Relaxed structures from a DFT study of the etch step (*O)2SiF2 + ClF3(g) → (*O)SiF3 + *OClF2 (ClF3 breaking the Si-O back bond) on α-quartz SiO2(0001) with 9.7 F per nm²

They can include metastable forms and reference structures, such as a clean host or a free molecule. Learned potentials proposed many of the starting structures, and made any amorphous part.

A slab (ClF17H14O70Si35), relaxed in r2SCAN+rVV10 with the first 56 atoms held:
137
Lattice="12.8783 0 0 -6.4392 11.153 0 0 0 25" pbc="T T F"
O 4.898 0.035 6
H 0.004 0.703 6.009
O 0.299 1.628 6
H 8.283 2.296 6.009
O 8.578 3.221 6
H 3.683 3.89 6.009
O 3.978 4.815 6
H -0.916 5.483 6.009
O -0.621 6.408 6
H 7.363 7.076 6.009
O 7.658 8.001 6
H 2.764 8.669 6.009
O 3.058 9.595 6
H -1.836 10.263 6.009
H 6.634 0.006 6.192
H 2.035 1.599 6.192
H 10.314 3.192 6.192
H 5.714 4.786 6.192
H 1.115 6.379 6.192
H -3.484 7.972 6.192
H 4.794 9.565 6.192
O 7.541 0.274 6.441
O 2.942 1.867 6.441
O -1.658 3.46 6.441
O 6.621 5.053 6.441
O 2.022 6.647 6.441
O -2.578 8.24 6.441
O 5.701 9.833 6.441
Si 4.106 0.968 7.098
Si -0.493 2.562 7.098
Si 7.786 4.155 7.098
Si 3.187 5.748 7.098
Si -1.413 7.341 7.098
Si 6.866 8.935 7.098
Si 2.267 10.528 7.098
O 9.677 0.513 7.697
O 5.077 2.107 7.697
O 0.478 3.7 7.697
O 8.757 5.293 7.697
O 4.157 6.887 7.697
O -0.442 8.48 7.697
O -5.042 10.073 7.697
O -0.869 1.538 8.291
O 7.41 3.131 8.291
O 2.81 4.724 8.291
O -1.789 6.317 8.291
O 6.49 7.911 8.291
O 1.891 9.504 8.291
O -2.709 11.097 8.291
Si 10.744 0.739 8.89
Si 6.144 2.333 8.89
Si 1.545 3.926 8.89
Si -3.054 5.519 8.89
Si 5.225 7.113 8.89
Si 0.625 8.706 8.89
Si -3.974 10.299 8.89
O 6.612 0.918 9.507
O 2.057 2.53 9.515
O 10.35 4.112 9.472
O 5.713 5.696 9.479
O 1.103 7.285 9.482
O -3.459 8.889 9.476
O 4.821 10.497 9.521
O 10.023 1.578 10.067
O 5.443 3.167 10.082
O 0.792 4.747 10.058
O 9.14 6.372 10.09
O 4.532 7.948 10.084
O -0.08 9.54 10.087
O -4.642 11.147 10.101
Si 1.764 1.488 10.72
Si 9.988 3.075 10.655
Si 5.37 4.662 10.671
Si 0.734 6.238 10.655
Si -3.769 7.874 10.693
Si 4.487 9.437 10.699
Si -0.133 11.03 10.708
O 8.511 3.397 11.212
O 0.297 1.754 11.347
O 3.889 4.904 11.258
O -0.723 6.516 11.279
O 7.66 8.196 11.313
O 3.012 9.702 11.287
O 4.868 0.133 11.393
O 1.806 6.388 11.844
O 7.423 0.067 11.858
O 2.863 1.687 11.89
O -1.826 3.227 11.859
O 6.452 4.88 11.853
O -2.69 8.083 11.877
O 5.553 9.576 11.91
Si 7.816 4.231 12.407
Si 3.111 5.678 12.445
Si -0.51 2.552 12.496
Si -1.39 7.362 12.487
Si 6.813 8.789 12.546
Si 2.287 10.517 12.479
Si 4.172 1.011 12.568
O 8.8 5.381 12.968
O 9.697 0.506 13.074
O 5.184 2.175 13.102
O 0.387 3.734 13.131
O 4.018 6.837 13.075
O -0.359 8.447 13.091
O 6.41 7.567 13.516
O -5.244 9.784 13.52
O 7.534 3.232 13.637
O 2.772 4.636 13.631
O -0.882 1.545 13.699
O -1.788 6.385 13.71
O 1.944 9.501 13.684
O 3.765 0.081 13.839
Si 6.364 2.306 14.199
Si -3.049 5.529 14.2
Si 5.151 6.875 14.21
Si 0.795 8.527 14.214
Si 10.782 0.664 14.25
Si 1.522 3.868 14.259
F 6.969 0.888 14.524
F 1.392 7.099 14.498
F 2.015 2.439 14.709
F 10.331 4.124 14.689
F 5.585 5.434 14.659
F 4.892 10.405 14.681
Si -5.037 9.749 15.118
F 9.11 6.238 15.395
Cl 3.86 0.757 15.531
F 10.132 1.313 15.513
F 5.839 2.889 15.55
F 0.956 4.568 15.533
F 4.572 7.607 15.459
F -3.595 9.252 15.472
F 0.237 9.024 15.584
F 1.13 0.027 15.691
F 6.882 8.78 15.883
F -1.426 10.838 15.859
F 3.974 1.302 17.158

A slab (ClF17H14O70Si35), relaxed in r2SCAN+rVV10 with the first 56 atoms held:
137
Lattice="12.8783 0 0 -6.4392 11.153 0 0 0 25" pbc="T T F"
O 4.898 0.035 6
H 0.004 0.703 6.009
O 0.299 1.628 6
H 8.283 2.296 6.009
O 8.578 3.222 6
H 3.683 3.89 6.009
O 3.978 4.815 6
H -0.916 5.483 6.009
O -0.621 6.408 6
H 7.363 7.076 6.009
O 7.658 8.001 6
H 2.764 8.669 6.009
O 3.058 9.595 6
H -1.836 10.263 6.009
H 6.634 0.006 6.192
H 2.035 1.599 6.192
H 10.314 3.192 6.192
H 5.714 4.786 6.192
H 1.115 6.379 6.192
H -3.484 7.972 6.192
H 4.794 9.565 6.192
O 7.541 0.274 6.441
O 2.942 1.867 6.441
O -1.658 3.46 6.441
O 6.621 5.054 6.441
O 2.022 6.647 6.441
O -2.578 8.24 6.441
O 5.701 9.833 6.441
Si 4.106 0.968 7.098
Si -0.493 2.562 7.098
Si 7.786 4.155 7.098
Si 3.186 5.748 7.098
Si -1.413 7.342 7.098
Si 6.866 8.935 7.098
Si 2.267 10.528 7.098
O 9.677 0.514 7.697
O 5.077 2.107 7.697
O 0.478 3.7 7.697
O 8.757 5.293 7.697
O 4.157 6.887 7.697
O -0.442 8.48 7.697
O -5.042 10.073 7.697
O -0.869 1.538 8.291
O 7.41 3.131 8.291
O 2.81 4.724 8.291
O -1.789 6.317 8.291
O 6.49 7.911 8.291
O 1.891 9.504 8.291
O -2.709 11.097 8.291
Si 10.744 0.739 8.89
Si 6.144 2.333 8.89
Si 1.545 3.926 8.89
Si -3.054 5.519 8.89
Si 5.224 7.113 8.89
Si 0.625 8.706 8.89
Si -3.974 10.299 8.89
O 6.571 0.91 9.511
O 10.342 4.107 9.469
O 5.719 5.696 9.462
O 1.111 7.294 9.496
O -3.474 8.88 9.458
O 4.819 10.473 9.453
O 2.079 2.549 9.57
O 10.04 1.572 10.081
O 5.464 3.181 10.089
O 0.811 4.76 10.062
O 9.137 6.368 10.093
O 4.521 7.935 10.087
O -0.094 9.532 10.081
O -4.626 11.147 10.107
Si 4.471 9.444 10.644
Si 10.019 3.075 10.67
Si 5.411 4.678 10.676
Si 0.775 6.244 10.679
Si -3.74 7.872 10.69
Si -0.156 11.015 10.71
Si 1.79 1.475 10.757
O 3.011 9.735 11.24
O 8.559 3.4 11.273
O 3.953 4.931 11.31
O -0.665 6.499 11.343
O 7.699 8.199 11.35
O 4.859 0.072 11.444
O 0.32 1.725 11.369
O 7.413 0.071 11.836
O -1.759 3.243 11.833
O 6.522 4.947 11.818
O 1.873 6.409 11.846
O -2.608 8.102 11.805
O 5.569 9.629 11.813
O 2.861 1.588 11.979
Si 7.864 4.299 12.423
Si 2.297 10.552 12.439
Si -0.48 2.54 12.513
Si 3.162 5.704 12.487
Si -1.357 7.387 12.507
Si 6.807 8.873 12.492
Si 4.223 0.992 12.621
O 9.678 0.573 13.013
O 5.248 2.197 13.002
O 8.848 5.449 12.981
O 4.053 6.872 13.143
O -0.338 8.496 13.097
O 0.447 3.696 13.15
O -5.308 10.142 13.31
O 6.385 7.813 13.606
O 1.998 9.515 13.637
O 11.984 1.53 13.695
O 7.517 3.37 13.687
O 2.807 4.662 13.661
O -1.763 6.45 13.756
O 4.03 0.154 14.006
Si 10.766 0.632 14.203
Si 6.377 2.361 14.151
Si -2.981 5.516 14.209
F -3.951 8.392 14.159
Si 0.83 8.587 14.205
Si 1.589 3.825 14.275
Si 5.192 6.98 14.262
F 7.084 0.981 14.418
F 10.456 4.075 14.518
F 1.391 7.159 14.546
F 4.766 10.303 14.508
F 2.133 2.411 14.683
F 5.733 5.562 14.664
Cl -4.909 9.749 14.841
F 10.146 1.218 15.51
F 5.7 2.877 15.461
F 9.217 6.006 15.525
F 0.294 9.185 15.544
F -5.815 11.063 15.455
F 1.013 4.503 15.558
F 4.658 7.664 15.56
Si -2.282 11.026 15.595
F -2.333 9.489 15.883
F 5.485 0.392 16.223
F 3.015 0.565 16.403
